Relaxed structures: amorphous SiO2/HfO2 with an oxide layer of 75% V and 25% Al

Each slab has the added oxide between SiO2 below and HfO2 above. Learned potentials melted, quenched and relaxed it. DFT then relaxed only its middle, for up to 12 steps.

A slab (Al2Hf24O114Si24V6), relaxed in r2SCAN:
170
Lattice="10.5 0 0 0 10.5 0 0 0 30" pbc="T T F"
O 6.755 5.609 5.465
O 3.919 6.022 5.455
O 9.316 6.219 5.472
O 10.026 8.776 5.471
O 8.464 3.611 5.639
O 1.366 6.71 5.637
O 8.96 0.891 5.854
Si 8.218 5.173 6.038
Si 10.4 7.28 6.039
Si 5.292 5.45 6.138
O 2.693 2.35 6.152
O 5.055 3.831 6.206
O 0.951 0.298 6.319
Si 9.948 10.167 6.321
Si 2.692 6.386 6.489
Si 8.991 2.382 6.558
O 4.995 1.237 6.846
Si 4.161 2.634 6.823
O 0.071 2.704 6.83
Si 1.38 1.749 6.917
O 3.12 7.67 7.383
O 5.401 6.365 7.505
O 5.299 9.043 7.457
O 2.547 5.173 7.582
O 8.339 5.241 7.657
O 10.437 7.407 7.67
O 9.418 9.768 7.819
O 8.08 2.36 7.912
Si 5.199 0.071 7.972
Si 4.609 7.704 8.04
O 3.86 3.095 8.345
O 1.715 1.569 8.48
O 6.625 0.3 8.68
Si 9.597 8.398 8.669
Si 3.162 4.442 8.91
O 8.208 7.57 8.939
O 3.906 0.121 8.95
Si 8.342 5.941 9.098
Si 7.809 1.287 9.166
Si 2.735 1.012 9.623
O 4.903 7.574 9.639
O 6.888 5.606 9.748
O 4.299 5.112 9.771
O 1.867 4.38 9.906
O 8.727 0.134 9.993
O 0.022 8.385 10.014
O 9.464 5.454 10.101
Si 5.445 6.128 10.213
O 1.807 0.022 10.481
O 7.845 2.187 10.586
O 3.351 2.067 10.714
Si 8.717 1.003 11.393
Si 1.597 4.928 11.424
O 1.644 6.6 11.396
Si 0.509 7.825 11.471
Si 9.405 5.535 11.739
O 5.472 6.03 11.816
Si 1.129 0.222 11.929
O 10.254 1.096 11.86
O 0.143 4.565 12.079
O 9.725 7.077 12.158
Si 3.066 2.442 12.285
O 2.569 3.999 12.345
O 8.003 5.073 12.345
O 0.894 9.154 12.366
O 7.927 0.532 12.737
O 2.092 1.218 12.803
Si 6.581 5.61 12.905
O 4.375 2.445 13.217
O 6.874 7.077 13.576
O 6.025 4.445 13.857
V 7.377 0.521 14.424
Si 5.274 3.111 14.387
O 6.575 9.519 14.647
O 6.381 1.907 14.653
O 1.651 6.742 15.062
V 6.621 7.739 15.165
O 5.188 6.827 15.424
O 8.517 0.589 15.604
O 4.522 3.431 15.748
O 9.212 3.697 15.735
O 7.929 6.956 15.84
V 1.829 6.825 16.626
O 3.277 8.276 16.75
O 5.966 8.502 17.028
O 3.391 5.776 17.098
V 4.59 7.376 17.109
O 8.876 9.06 17.14
V 8.992 3.263 17.239
Al 4.429 4.307 17.221
O 0.792 8.24 17.161
O 0.584 5.705 17.258
Hf 9.402 7.25 17.255
O 7.447 2.55 17.425
Al 8.999 0.252 17.472
O 10.047 1.775 17.452
O 5.787 5.435 17.657
O 8.441 5.195 17.771
O 4.585 3.23 18.631
O 7.554 0.249 18.688
V 7.09 5.498 18.762
O 7.525 7.291 18.849
O 4.751 7.507 18.925
O 2.109 0.179 18.971
O 5.014 0.208 19.016
O 1.988 3.617 18.951
O 9.917 3.686 19.038
O 10.103 10.458 19.011
O 2.1 7.067 19.117
Hf 6.239 1.927 19.154
O 10.089 7.179 19.177
Hf 6.208 9.032 19.184
Hf 0.948 1.881 19.269
Hf 1.085 8.89 19.302
Hf 0.946 5.338 19.379
O 6.949 3.886 19.473
Hf 3.594 0.179 20.509
Hf 3.629 3.644 20.48
Hf 8.858 0.203 20.57
O 7.725 1.895 20.634
O 7.761 5.624 20.646
Hf 3.612 7.041 20.582
O 2.482 1.916 20.742
Hf 8.697 3.755 20.657
Hf 8.784 7.339 20.657
O 2.53 8.918 20.745
O 7.671 9.044 20.679
O 2.423 5.308 20.796
O 10.269 1.874 20.946
O 5.046 1.989 20.94
O 4.899 5.412 20.951
O 10.229 5.357 21.035
O 5.069 8.939 20.96
O 10.284 8.938 21.023
O 3.87 0.173 22.66
O 9.121 0.178 22.658
O 3.874 3.674 22.661
O 9.124 3.679 22.66
O 3.876 7.179 22.663
O 9.127 7.171 22.661
O 1.145 0.173 22.854
O 6.395 0.174 22.857
O 1.149 3.674 22.856
O 6.399 3.675 22.855
O 1.154 7.173 22.855
O 6.401 7.172 22.856
Hf 0.031 1.924 23.141
Hf 5.281 1.925 23.144
Hf 0.033 5.424 23.145
Hf 5.285 5.423 23.145
Hf 0.034 8.922 23.141
Hf 5.282 8.922 23.145
Hf 2.616 0.172 24.243
Hf 7.866 0.174 24.242
Hf 2.617 3.671 24.244
Hf 7.868 3.674 24.244
Hf 2.62 7.172 24.246
Hf 7.87 7.173 24.245
O 3.908 1.923 24.613
O 9.158 1.926 24.61
O 3.911 5.421 24.614
O 9.162 5.423 24.616
O 3.911 8.924 24.618
O 9.16 8.926 24.609
O 1.467 1.921 24.671
O 6.718 1.925 24.672
O 1.47 5.424 24.674
O 6.721 5.423 24.674
O 1.469 8.921 24.67
O 6.72 8.922 24.671

A slab (Al2Hf24O114Si24V6), relaxed in r2SCAN:
170
Lattice="10.5 0 0 0 10.5 0 0 0 30" pbc="T T F"
O 10.09 9.16 5.425
O 9.346 1.275 5.509
O 10.116 6.56 5.494
O 9.196 4.045 5.64
O 2.081 8.043 5.734
Si 0.441 7.893 6.006
O 7.469 5.895 6.175
Si 9.2 10.285 6.201
Si 9.087 5.543 6.286
O 4.703 9.292 6.324
O 7.614 9.796 6.297
Si 9.341 2.633 6.43
O 5.853 1.203 6.491
O 4.55 5.86 6.481
Si 3.198 8.731 6.806
Si 6.062 10.117 6.836
Si 6.083 5.442 6.948
O 5.995 3.833 6.952
O 0.166 2.857 7.332
Si 6.465 2.39 7.434
O 8.076 2.392 7.409
O 2.293 9.936 7.401
O 0.282 7.858 7.648
O 10.027 10.475 7.606
O 1.754 5.787 7.749
Si 3.392 6.002 7.683
O 9.614 5.577 7.862
O 3.493 7.612 7.959
Si 1.002 10.329 8.3
O 6.267 6.156 8.391
Si 0.398 6.431 8.458
O 6.15 9.936 8.453
O 3.85 4.76 8.652
O 1.461 1.271 8.882
Si 0.568 2.601 8.874
O 6.029 2.026 8.952
O 1.501 3.776 9.426
Si 6.427 0.569 9.575
O 0.889 9.513 9.701
O 9.743 2.517 9.762
Si 3.041 3.957 9.869
O 7.97 0.519 10.036
Si 6.347 6.227 10.003
O 0.246 6.506 10.041
O 3.688 2.528 10.226
O 7.374 7.453 10.444
O 4.902 6.724 10.604
O 6.853 4.844 10.732
O 5.434 0.525 10.82
Si 8.97 1.556 10.791
O 2.927 4.771 11.256
Si 0.566 9.831 11.258
Si 4.586 1.805 11.376
O 10.099 0.623 11.515
Si 10.402 6.903 11.586
O 8.106 2.578 11.69
O 10.304 8.495 11.737
Si 6.954 3.717 11.945
O 5.532 2.951 11.971
Si 4.765 7.335 12.119
Si 7.666 7.48 12.051
O 4.323 8.887 12.125
O 8.948 6.474 12.202
O 1.875 9.891 12.176
O 3.725 1.082 12.517
O 1.074 6.259 12.471
Si 2.483 5.481 12.616
O 6.257 7.053 12.749
O 7.943 8.93 12.822
Si 3.351 10.027 12.822
O 3.68 6.502 12.985
O 7.218 4.323 13.41
O 2.242 4.465 13.875
O 3.424 9.815 14.393
V 7.813 8.997 14.579
O 5.701 2.463 14.914
O 8.881 2.485 15.04
O 6.257 8.757 14.99
O 8.817 7.657 15.071
Hf 7.182 3.763 15.32
O 8.379 10.394 15.401
V 1.805 4.718 15.567
O 4.307 7.365 15.641
Al 4.47 9.2 15.646
O 0.803 6.17 15.689
O 0.567 0.65 15.772
V 9.441 1.238 15.993
O 8.795 5.016 16.001
O 0.93 3.51 16.146
O 6.076 5.337 16.077
V 9.587 6.445 16.104
O 3.439 1.969 16.195
O 5.453 0.146 16.266
V 5.183 1.767 16.425
O 3.276 4.899 16.522
V 4.645 6.068 16.613
Hf 2.183 0.585 16.944
O 3.242 9.377 16.961
O 6.634 2.769 17.164
O 9.387 1.811 17.553
O 9.475 7.006 17.652
O 4.639 6.737 18.18
O 4.511 1.563 18.391
O 1.662 1.888 18.465
O 8.897 9.669 18.594
O 1.481 9.858 18.628
O 1.598 7.271 18.703
O 8.496 4.102 18.782
O 1.579 4.385 18.768
Hf 10.375 3.203 18.933
O 5.158 4.149 18.852
O 5.076 9.386 18.906
Al 6.81 3.279 18.954
Hf 10.392 8.445 19.039
Hf 3.337 8.468 18.953
Hf 3.339 3.121 19.104
O 6.949 1.645 19.695
O 6.891 6.733 19.951
Hf 8.464 0.308 20.144
Hf 5.163 0.387 20.09
O 10.2 1.668 20.178
Hf 1.613 5.845 20.191
Hf 5.172 5.757 20.181
Hf 1.55 0.608 20.279
Hf 8.467 5.615 20.253
O 10.124 6.874 20.283
O 3.463 6.938 20.381
O 3.248 1.76 20.551
O 10.35 4.363 20.642
O 3.178 9.694 20.62
O 6.822 4.284 20.687
O 3.296 4.451 20.676
O 10.395 9.636 20.712
O 6.853 9.808 20.765
O 1.562 0.316 22.328
O 5.074 0.31 22.332
O 8.574 0.315 22.329
O 1.557 5.563 22.325
O 5.073 5.56 22.327
O 8.561 5.566 22.328
O 1.562 3.04 22.518
O 5.065 3.034 22.516
O 8.563 3.039 22.52
O 1.568 8.29 22.514
O 5.07 8.287 22.52
O 8.569 8.288 22.525
Hf 3.314 4.153 22.806
Hf 6.814 4.157 22.811
Hf 10.312 4.158 22.809
Hf 3.319 9.406 22.811
Hf 6.821 9.406 22.814
Hf 10.318 9.41 22.812
Hf 1.563 1.573 23.91
Hf 5.066 1.572 23.911
Hf 8.566 1.572 23.911
Hf 1.565 6.823 23.905
Hf 5.068 6.82 23.908
Hf 8.567 6.82 23.912
O 3.316 0.281 24.279
O 6.822 0.282 24.283
O 10.319 0.282 24.285
O 3.315 2.722 24.336
O 6.812 2.723 24.34
O 10.313 2.724 24.338
O 3.315 5.53 24.27
O 6.816 5.531 24.284
O 10.312 5.532 24.28
O 3.316 7.97 24.336
O 6.816 7.972 24.342
O 10.321 7.973 24.338

A slab (Al2Hf24O114Si24V6), relaxed in r2SCAN:
170
Lattice="10.5 0 0 0 10.5 0 0 0 30" pbc="T T F"
O 8.869 8.301 5.435
O 10.175 5.834 5.556
O 0.759 0.532 5.692
O 0.396 3.266 5.738
O 6.502 7.397 5.682
O 6.655 10.052 5.685
O 6.299 2.237 5.821
O 8.28 4 5.836
O 0.887 8.255 5.997
Si 10.03 7.358 6.123
Si 7.415 8.677 6.079
Si 9.808 4.388 6.231
O 5.803 4.938 6.234
Si 6.811 3.659 6.428
Si 0.844 1.93 6.543
Si 6.358 0.833 6.666
Si 0.954 9.727 6.678
Si 6.037 6.415 6.877
O 2.39 1.992 7.106
O 2.43 9.941 7.346
O 4.859 0.7 7.382
O 4.779 7.23 7.519
O 7.738 0.859 7.565
O 10.222 1.77 7.743
O 9.678 7.114 7.686
O 7.6 8.695 7.722
O 10.159 9.803 7.7
Si 3.263 0.778 7.817
O 9.866 4.404 7.845
O 6.827 3.411 8.024
O 7.197 6.24 8.036
Si 9.21 0.554 8.212
Si 8.287 7.394 8.454
O 2.878 5.903 8.587
O 4.265 3.652 8.843
Si 3.914 7.117 8.862
Si 5.837 3.466 9.302
O 1.546 3.927 9.327
Si 10.423 4.061 9.334
O 3.221 0.936 9.412
Si 3.022 4.528 9.425
O 2.964 8.317 9.412
O 8.939 0.265 9.773
O 8.506 7.582 10.011
O 6.082 2.109 10.132
O 10.058 2.651 10.064
O 4.956 6.893 10.077
O 6.162 4.651 10.346
O 9.825 5.089 10.482
O 0.568 8.1 10.54
Si 2.134 8.427 10.8
O 3.552 4.861 10.93
Si 2.99 0.852 11.002
Si 5.035 5.599 11.05
Si 9.585 7.92 11.165
Si 8.672 0.197 11.37
O 1.817 1.875 11.428
O 2.341 9.927 11.388
Si 0.253 2.269 11.483
Si 5.953 1.561 11.65
O 7.117 0.432 11.753
O 4.404 1.057 11.769
O 9.083 9.243 11.912
O 9.722 1.198 12.114
O 2.686 7.582 12.057
V 9.647 5.018 12.322
O 9.51 6.771 12.307
O 0.257 3.623 12.369
O 5.399 5.899 12.54
O 6.252 2.62 12.837
O 8.17 4.366 12.867
V 3.022 8.493 13.63
Si 7.098 3.514 13.901
O 0.02 5.335 13.994
O 2.869 4.944 14.066
O 4.485 7.796 14.097
O 3.345 10.187 14.149
Hf 4.662 5.788 14.383
O 1.889 7.98 14.636
O 6.135 4.517 14.69
V 1.365 4.804 14.858
O 7.963 2.716 14.979
O 1.24 3.189 15.404
V 3.397 0.084 15.879
O 1.814 0.857 16.234
O 4.561 1.128 16.156
O 1.45 5.836 16.237
O 4.451 6.335 16.32
O 9.732 1.182 16.551
Al 8.525 2.559 16.597
V 0.679 2.024 16.738
O 9.899 3.594 17.113
O 3.415 9.354 17.081
O 10.48 8.474 17.238
V 0.807 7.021 17.399
Si 5.141 6.279 17.728
O 6.532 5.489 17.771
O 7.59 2.506 18.061
O 1.132 2.22 18.422
O 10.298 6.119 18.36
O 2.006 7.431 18.583
O 5.223 7.732 18.605
O 4.297 5.48 18.911
Hf 10.35 3.982 19.045
O 8.315 7.888 19.009
O 8.344 10.413 19.006
O 4.742 3 19.126
Hf 6.613 3.911 19.051
Hf 3.233 9.199 19.123
O 1.39 10.097 19.079
O 4.98 10.357 19.133
O 1.734 4.696 19.231
Hf 9.978 9.173 19.192
O 8.48 4.703 19.423
Hf 6.705 9.132 19.42
Al 3.331 4.011 19.661
Hf 1.353 1.183 20.419
O 10.054 2.432 20.368
Hf 8.502 6.436 20.447
Hf 8.342 1.31 20.507
Hf 4.825 1.41 20.467
Hf 1.511 6.409 20.467
O 10.366 7.722 20.519
O 6.697 2.428 20.624
O 2.914 2.473 20.57
Hf 4.933 6.601 20.598
O 3.248 7.774 20.632
O 6.514 5.205 20.858
O 6.627 7.752 20.851
O 10.109 10.443 20.929
O 3.146 10.495 20.888
O 10.305 5.243 20.967
O 6.72 10.426 20.998
O 3.288 5.186 21.068
O 1.419 1.106 22.606
O 4.923 1.101 22.606
O 8.427 1.105 22.61
O 1.423 6.356 22.618
O 4.925 6.351 22.615
O 8.43 6.354 22.614
O 1.426 3.829 22.814
O 4.922 3.825 22.804
O 8.428 3.828 22.809
O 1.427 9.076 22.806
O 4.928 9.074 22.8
O 8.431 9.077 22.804
Hf 3.175 4.943 23.102
Hf 6.675 4.942 23.095
Hf 10.177 4.945 23.102
Hf 3.177 10.191 23.086
Hf 6.679 10.192 23.089
Hf 10.178 10.196 23.092
Hf 1.424 2.354 24.196
Hf 4.923 2.354 24.191
Hf 8.425 2.356 24.196
Hf 1.427 7.61 24.201
Hf 4.928 7.608 24.196
Hf 8.43 7.608 24.197
O 3.173 1.06 24.557
O 6.674 1.061 24.562
O 10.175 1.063 24.567
O 3.177 3.502 24.629
O 6.672 3.502 24.619
O 10.174 3.505 24.628
O 3.177 6.315 24.572
O 6.68 6.312 24.567
O 10.176 6.315 24.576
O 3.18 8.757 24.619
O 6.678 8.754 24.617
O 10.178 8.759 24.624

A slab (Al2Hf24O114Si24V6), relaxed in r2SCAN:
170
Lattice="10.5 0 0 0 10.5 0 0 0 30" pbc="T T F"
O 4.819 0.511 5.458
O 2.461 5.691 5.622
O 5.513 8.206 5.61
O 1.726 8.403 5.725
O 7.354 10.024 5.726
O 10.147 10.12 5.698
O 2.208 0.648 5.786
O 3.628 3.132 5.812
O 5.112 5.533 5.799
O 7.657 6.452 5.763
O 10.402 6.494 5.992
Si 3.611 1.467 6.135
Si 5.764 9.775 6.053
Si 3.704 4.766 6.225
Si 6.106 6.777 6.202
Si 1.202 9.896 6.205
Si 1.471 6.856 6.26
Si 8.765 9.824 6.543
Si 8.962 6.721 6.734
O 8.879 8.307 7.139
O 8.666 0.412 7.732
O 3.866 1.414 7.735
O 5.441 9.821 7.66
O 3.632 4.993 7.845
O 6.324 6.992 7.807
O 1.096 9.805 7.809
O 8.414 3.063 7.88
O 1.766 6.825 7.869
O 8.94 5.704 8.014
Si 7.987 1.631 8.529
Si 5.03 0.634 8.552
O 6.371 1.542 8.602
Si 3.048 6.274 8.69
Si 8.961 4.293 8.81
O 4.09 7.516 8.888
O 0.04 3.918 9.171
Si 5.652 7.322 9.227
O 1.095 1.375 9.348
Si 0.896 10.257 9.335
Si 1.1 2.887 9.943
O 4.41 0.275 9.978
O 2.698 3.22 9.989
O 5.844 5.957 10.038
O 8.406 1.546 10.085
O 7.924 4.358 10.083
O 9.982 10.053 10.069
O 2.794 5.856 10.214
O 6.202 8.506 10.182
O 1.813 9.198 10.168
O 5.292 3.591 10.763
Si 6.493 4.701 10.783
Si 8.985 0.37 11.038
Si 3.748 3.285 11.243
O 0.665 2.906 11.489
Si 4.258 0.31 11.596
O 8.048 9.701 11.575
Si 6.615 9.028 11.68
Si 3.131 6.048 11.793
Si 1.926 8.839 11.751
O 3.849 1.833 11.991
O 2.094 7.265 12.151
O 3.19 9.752 12.17
O 5.654 10.24 12.19
O 3.175 4.464 12.251
O 6.743 5.159 12.325
O 9.404 1.206 12.364
O 4.508 6.603 12.452
O 0.584 9.357 12.524
O 6.722 7.812 12.743
Si 10.478 2.345 12.817
Si 5.999 6.397 13.075
O 9.966 3.67 13.614
O 0.961 1.456 13.757
V 0.624 10.216 14.076
O 6.063 6.077 14.677
O 2.034 9.742 14.656
O 9.812 9.676 15.068
O 7.037 1.6 15.162
O 4.369 0.487 15.388
V 9.845 3.77 15.405
V 6.063 0.393 15.78
O 9.803 2.182 15.763
O 6.863 9.378 15.78
O 8.329 4.153 16.091
O 3.686 5.811 16.062
V 5.348 5.728 16.29
O 0.582 4.384 16.449
O 3.122 8.662 16.531
V 3.002 10.353 16.512
Hf 8.752 9.085 16.697
O 1.459 0.509 16.799
Hf 7.995 2.288 16.992
O 9.954 7.539 16.999
O 5.703 4.411 17.242
Al 3.477 7.16 17.24
O 8.919 0.502 17.261
O 6.279 0.938 17.446
O 5.311 7.075 17.453
O 3.859 0.232 17.91
O 9.582 2.575 18.434
Hf 0.743 4.004 18.424
Hf 0.147 0.621 18.527
O 2.366 6.98 18.514
O 2.604 4.512 18.624
O 7.032 8.913 18.736
O 9.56 9.274 18.652
O 7.149 2.949 18.79
Hf 0.385 7.668 18.766
O 1.516 2.124 18.938
O 7.248 5.862 19.03
O 1.458 9.492 18.989
O 10.419 5.689 19.146
Hf 5.588 10.426 19.166
Al 6.045 7.334 19.335
V 5.998 4.287 19.404
O 4.64 8.643 19.624
O 4.68 3.325 19.808
O 4.895 5.87 19.792
Hf 2.894 5.757 20.192
O 9.512 0.658 20.307
O 4.198 0.633 20.408
Hf 2.882 2.254 20.39
Hf 8.462 2.386 20.356
Hf 8.37 9.283 20.355
Hf 2.855 9.412 20.407
Hf 8.694 5.811 20.455
O 9.619 7.637 20.495
O 6.96 0.473 20.641
O 9.494 3.973 20.714
O 1.942 4.058 20.933
O 6.913 4.139 20.899
O 1.971 7.546 20.87
O 7.023 7.613 20.898
O 1.775 0.6 20.964
O 2.959 2.316 22.511
O 8.211 2.317 22.529
O 2.954 5.815 22.51
O 8.207 5.82 22.528
O 2.96 9.329 22.512
O 8.215 9.326 22.529
O 0.429 2.317 22.715
O 5.685 2.319 22.721
O 0.426 5.816 22.712
O 5.681 5.82 22.715
O 0.432 9.318 22.717
O 5.686 9.321 22.72
Hf 1.546 0.569 22.997
Hf 6.801 0.57 23.014
Hf 1.543 4.066 22.994
Hf 6.797 4.069 23.011
Hf 1.541 7.567 22.993
Hf 6.796 7.57 23.012
Hf 4.206 2.318 24.102
Hf 9.463 2.314 24.111
Hf 4.205 5.818 24.099
Hf 9.461 5.815 24.111
Hf 4.209 9.322 24.1
Hf 9.465 9.317 24.112
O 0.113 0.566 24.532
O 2.915 0.573 24.472
O 5.355 0.569 24.534
O 8.169 0.569 24.49
O 0.108 4.065 24.529
O 2.912 4.07 24.468
O 5.351 4.071 24.529
O 8.165 4.068 24.485
O 0.108 7.563 24.527
O 2.912 7.571 24.462
O 5.351 7.569 24.53
O 8.166 7.569 24.485

A slab (Al2Hf24O114Si24V6), relaxed in r2SCAN:
170
Lattice="10.5 0 0 0 10.5 0 0 0 30" pbc="T T F"
O 3.666 2.724 5.536
O 3.032 5.545 5.46
O 1.016 7.548 5.494
O 10.329 9.98 5.685
O 8.821 7.913 5.761
O 4.324 0.111 5.921
O 6.169 8.656 5.885
O 1.853 0.997 6.067
O 6.963 6.157 6.125
Si 2.386 6.914 6.141
O 3.54 8.05 6.122
O 9.912 2.078 6.181
Si 3.625 4.202 6.226
Si 10.304 8.427 6.163
Si 3.38 1.358 6.388
Si 7.364 7.682 6.428
Si 0.332 0.782 6.503
Si 4.714 9.126 6.466
O 7.902 3.769 6.613
O 5.187 4.408 6.593
O 10.488 4.592 6.905
Si 9.413 3.357 7.048
Si 6.7 4.818 6.97
O 2.556 3.998 7.449
O 1.871 6.428 7.625
O 10.494 8.426 7.793
Si 1.29 4.928 7.861
O 3.558 1.579 7.995
O 7.48 7.823 8.028
O 0.295 0.471 8.107
O 4.841 9.188 8.067
O 9.469 2.91 8.609
O 6.757 5.049 8.582
Si 10.331 9.633 8.882
O 4.723 3.605 9.209
Si 4.213 2.042 9.39
O 0.872 4.574 9.367
O 8.819 9.656 9.388
Si 7.767 8.43 9.49
Si 5.08 9.676 9.606
O 5.238 0.803 9.683
Si 5.894 4.499 9.83
Si 10.163 3.624 9.887
O 6.452 9.039 10.131
O 0.923 9.669 10.072
O 8.346 7.328 10.532
O 5.137 5.684 10.626
O 4.003 9.062 10.648
O 3.279 2.036 10.732
O 0.203 2.426 10.807
O 9.226 4.569 10.83
O 0.545 7.241 10.903
O 6.603 3.558 10.971
Si 0.878 8.784 11.403
Si 9.557 7.42 11.598
O 3.028 4.362 11.866
Si 4.244 5.454 11.973
Si 3.003 2.751 12.144
Si 3.671 8.534 12.156
O 9.913 8.923 12.158
O 3.699 6.904 12.314
Si 0.014 2.345 12.418
O 2.122 9.008 12.355
Si 9.269 4.822 12.453
Si 6.578 3.692 12.596
O 9.239 1.495 12.779
O 1.615 2.03 12.8
O 9.424 6.378 12.796
O 10.418 3.859 13.024
O 5.291 4.652 13.004
O 7.865 4.467 13.107
O 4.492 9.157 13.362
O 3.808 2.426 13.512
O 6.505 2.356 13.492
O 7.307 10.016 13.669
Al 7.848 1.169 13.787
Al 2.281 1.818 14.601
O 6.423 7.278 14.578
O 0.578 1.384 14.986
O 2.431 7.765 14.952
V 7.028 8.934 14.987
O 3.067 0.442 15.22
Hf 4.81 3.446 15.197
O 0.358 5.414 15.317
Hf 3.922 9.308 15.274
O 8.376 1.327 15.459
O 4.549 5.53 15.454
O 2.66 3.266 15.625
V 6.128 6.074 15.893
O 8.203 6.069 15.895
O 8.319 8.826 15.937
O 6.53 4.289 16.019
O 5.758 9.582 16
V 9.902 1.409 16.2
V 9.765 6.247 16.32
V 1.88 7.571 16.509
O 5.218 2.241 16.612
O 0.105 7.859 16.654
O 10.162 3.048 16.752
Hf 1.393 4.3 16.801
O 2.337 6.063 17.132
O 3.002 8.727 17.144
O 5.979 7.076 17.238
O 10.258 0.213 17.353
O 10.164 5.415 17.747
Hf 6.292 3.185 18.058
O 8.154 2.147 18.394
O 4.793 4.431 18.435
O 7.852 10.014 18.445
O 7.744 4.663 18.513
O 1.212 3.57 18.645
Hf 9.711 9.069 18.558
O 4.612 9.529 18.741
Hf 9.507 3.588 18.798
Hf 6.448 8.556 18.783
O 1.212 8.549 18.897
O 8.434 7.536 18.965
V 2.904 8.653 19.18
O 6.031 1.837 19.627
O 3.368 7.118 19.558
O 2.976 1.564 19.793
Hf 8.1 0.826 20.008
O 6.058 7.026 19.971
Hf 4.625 0.555 20.133
O 10.025 2.108 20.144
Hf 4.512 5.436 20.079
Hf 7.847 5.883 20.111
Hf 1.531 2.667 20.371
O 9.586 9.893 20.354
O 9.541 4.744 20.49
O 2.962 9.601 20.599
O 6.441 9.894 20.563
O 2.864 4.298 20.655
O 6.299 4.602 20.669
O 1.065 0.639 22.239
O 4.572 0.641 22.234
O 8.075 0.635 22.243
O 1.062 5.887 22.24
O 4.571 5.886 22.236
O 8.067 5.886 22.239
O 1.066 3.362 22.428
O 4.569 3.365 22.429
O 8.066 3.358 22.429
O 1.07 8.614 22.431
O 4.574 8.616 22.419
O 8.076 8.611 22.431
Hf 2.816 4.482 22.721
Hf 6.32 4.483 22.723
Hf 9.815 4.481 22.721
Hf 2.823 9.734 22.717
Hf 6.326 9.734 22.718
Hf 9.823 9.734 22.729
Hf 1.068 1.898 23.82
Hf 4.57 1.899 23.818
Hf 8.068 1.897 23.824
Hf 1.067 7.148 23.82
Hf 8.069 7.146 23.821
Hf 4.57 7.151 23.813
O 2.824 0.61 24.185
O 6.32 0.61 24.187
O 9.823 0.609 24.2
O 9.816 3.05 24.249
O 2.817 3.051 24.248
O 2.818 5.862 24.186
O 6.32 5.861 24.192
O 9.817 5.857 24.192
O 2.823 8.301 24.242
O 6.318 8.302 24.243
O 6.318 3.051 24.253
O 9.82 8.299 24.256
